Relaxed surfaces of AgCuHgSnSe4 (I-4)

Miller indices refer to the conventional cell with roughly a = 5.9 Å, c = 12.5 Å. A slab's termination, or an adsorbate's site, needn't be the most stable one. Unless it was free, the lattice is the bulk crystal's, which may come from another functional.

A (101) slab (3 Ag, 3 Cu, 3 Hg, 12 Se and 3 Sn atoms), relaxed in r2SCAN+rVV10 with the first 10 atoms held:
24
Lattice="5.8164 0 0 -2.9082 6.7822 0 0 0 29.5423" pbc="T T F"
Cu 2.908 2.768 11.833
Se 1.505 0.912 12.455
Hg 0 5.535 13.147
Se 4.265 3.44 13.706
Sn 0 1.521 14.46
Se 1.404 6.364 15.257
Ag 2.908 4.288 15.774
Se 1.551 2.149 16.424
Cu 2.908 0.273 17.088
Se -1.404 5.2 17.709
Se 1.421 3.31 7.242
Se -1.472 5.818 8.246
Hg 2.528 1.354 8.484
Sn 0.043 4.001 9.194
Se 4.444 2.024 10.151
Ag -2.721 6.662 10.339
Se 1.577 4.669 11.197
Hg 0.065 3.112 18.364
Se 4.338 0.938 18.926
Sn 2.922 5.762 19.75
Se 1.522 3.721 20.558
Ag 2.582 1.15 20.715
Cu -0.116 5.099 21.325
Se -1.842 6.378 22.018

A (101) slab (6 Ag, 6 Cu, 6 Hg, 24 Se and 6 Sn atoms), relaxed in r2SCAN+rVV10 with the first 22 atoms held:
48
Lattice="5.8164 0 0 0 13.5645 0 0 0 30.1637" pbc="T T F"
Se 1.551 2.149 11.791
Se 4.459 8.932 11.791
Cu 2.908 0.273 12.455
Cu 0 7.056 12.455
Se 4.413 5.2 13.076
Se 1.505 11.982 13.076
Hg 0 3.041 13.768
Hg 2.908 9.823 13.768
Se 4.265 0.946 14.327
Se 1.357 7.728 14.327
Sn 2.908 5.809 15.082
Sn 0 12.591 15.082
Se 1.404 3.87 15.878
Se 4.312 10.652 15.878
Ag 2.908 1.794 16.396
Ag 0 8.576 16.396
Se 4.459 6.437 17.046
Se 1.551 13.22 17.046
Cu 0 4.562 17.709
Cu 2.908 11.344 17.709
Se 4.413 2.706 18.331
Se 1.505 9.488 18.331
Se 3.901 7.512 7.655
Se 1.368 0.757 7.813
Cu 2.889 2.306 8.436
Se 1.322 10.142 8.829
Se 4.655 3.623 8.885
Hg 5.686 6.529 9.014
Hg 2.572 12.362 9.178
Sn 5.803 1.546 9.842
Sn 2.892 8.383 9.831
Se 1.59 6.301 10.775
Se 4.442 13.084 10.764
Ag 3.16 4.049 10.991
Ag 0.214 10.919 11.066
Hg 0.072 0.639 19.161
Hg 3.077 7.501 19.16
Se 1.476 5.307 19.445
Se 4.397 12.015 19.427
Sn 2.93 3.378 20.35
Sn 0.085 10.116 20.46
Ag 5.463 5.829 21.143
Se 1.65 1.29 21.177
Se 4.405 8.19 21.258
Ag 2.725 11.999 21.255
Cu 0.004 2.711 21.822
Se 4.138 4.056 22.481
Se 0.935 11.007 22.6

A (001) slab (3 Ag, 3 Cu, 3 Hg, 12 Se and 3 Sn atoms), relaxed in r2SCAN+rVV10 with the first 14 atoms held:
24
Lattice="5.8164 0 0 0 5.8164 0 0 0 32.7812" pbc="T T F"
Se 4.413 1.551 11.674
Se 1.404 4.265 11.674
Hg 0 0 13.327
Ag 2.908 2.908 13.327
Se 1.551 1.404 14.98
Se 4.265 4.413 14.98
Cu 2.908 0 16.391
Sn 0 2.908 16.391
Se 4.312 1.357 17.801
Se 1.505 4.459 17.801
Ag 0 0 19.454
Hg 2.908 2.908 19.454
Se 1.357 1.505 21.108
Se 4.459 4.312 21.108
Ag 0 0 8.559
Se 1.671 1.751 8.799
Se 4.146 4.065 8.799
Cu 0 2.908 10.143
Sn 2.908 0 10.207
Sn 2.908 0 22.487
Cu 0 2.908 22.579
Se 4.172 1.777 24.065
Se 1.645 4.039 24.065
Hg 0 0 24.378

A (123) slab (5 Ag, 5 Cu, 5 Hg, 20 Se and 5 Sn atoms), relaxed in r2SCAN+rVV10 with the first 16 atoms held:
40
Lattice="7.3795 0 0 -2.2922 12.8024 0 0 0 25.0324" pbc="T T F"
Ag 2.795 1.822 10.491
Se 4.11 4.041 10.923
Cu 4.192 12.642 11.04
Se 0.294 1.924 11.25
Hg 0.503 10.66 11.588
Se 4.226 0.094 11.836
Sn 4.192 8.678 12.137
Se 5.345 10.978 12.344
Ag 0.503 6.696 12.685
Se 1.817 8.916 13.117
Cu 4.192 4.714 13.234
Se 5.382 6.798 13.444
Hg 0.503 2.733 13.782
Se 1.934 4.969 14.03
Sn 4.192 0.751 14.331
Se 5.345 3.05 14.538
Sn -0.891 11.769 7.267
Se 6.385 3.38 7.434
Hg 4.888 1.287 7.842
Se 2.377 1.331 7.904
Se 4.248 12.183 8.693
Ag 2.666 10.259 8.85
Se 0.19 9.983 9.012
Cu -0.967 8.026 9.426
Se 4.104 8.165 9.571
Sn 6.49 3.785 9.869
Hg 2.756 5.955 9.904
Se 0.207 6.135 10.091
Ag 5.191 11.358 14.935
Se 1.772 0.9 15.242
Cu 1.775 9.722 15.416
Se 2.886 11.83 15.895
Hg 5.47 7.892 16.044
Se -0.423 9.987 16.127
Sn 1.688 5.83 16.499
Cu 2.374 2.556 16.668
Ag 4.903 4.174 16.793
Se 2.882 8.089 16.763
Se -0.69 5.944 17.397
Se 2.748 4.194 18.162

A (213) slab (5 Ag, 5 Cu, 5 Hg, 20 Se and 5 Sn atoms), relaxed in r2SCAN+rVV10 with the first 16 atoms held:
40
Lattice="7.3795 0 0 2.2922 12.8024 0 0 0 25.0849" pbc="T T F"
Se 2.501 0.303 10.599
Sn 5.982 10.82 10.754
Se 5.949 2.173 11.038
Ag 0 0 11.303
Se 2.537 4.08 11.588
Cu 3.69 1.982 11.851
Se 6.065 6.246 11.985
Hg 7.379 3.964 12.4
Se 2.501 8.231 12.793
Sn 3.69 5.946 12.948
Se 5.949 10.101 13.232
Ag 7.379 7.928 13.497
Se 2.537 12.008 13.782
Cu 3.69 9.91 14.045
Se 3.773 1.372 14.179
Hg 7.379 11.892 14.594
Se 5.082 1.313 7.148
Se 1.087 3.321 7.527
Se 4.953 5.33 8.234
Hg 2.745 1.563 8.315
Sn 6.153 3.152 8.633
Cu 8.028 12.557 8.643
Se 8.238 7.002 8.721
Ag 2.491 5.019 9.065
Se 4.956 9.034 9.234
Cu 6.085 6.922 9.635
Hg 2.588 8.266 10.04
Se 8.435 10.846 10.034
Se 7.635 3.353 15.007
Sn 1.415 1.019 15.249
Ag 5.119 3.244 15.211
Se 3.788 5.41 15.483
Cu 1.472 5.233 15.617
Se 7.772 7.241 16.041
Hg 5.291 7.627 16.244
Se 3.687 9.553 16.419
Se 7.702 11.304 17.162
Ag 5.2 11.526 17.322
Se 1.318 0.639 17.679
Sn 8.789 9.028 17.859
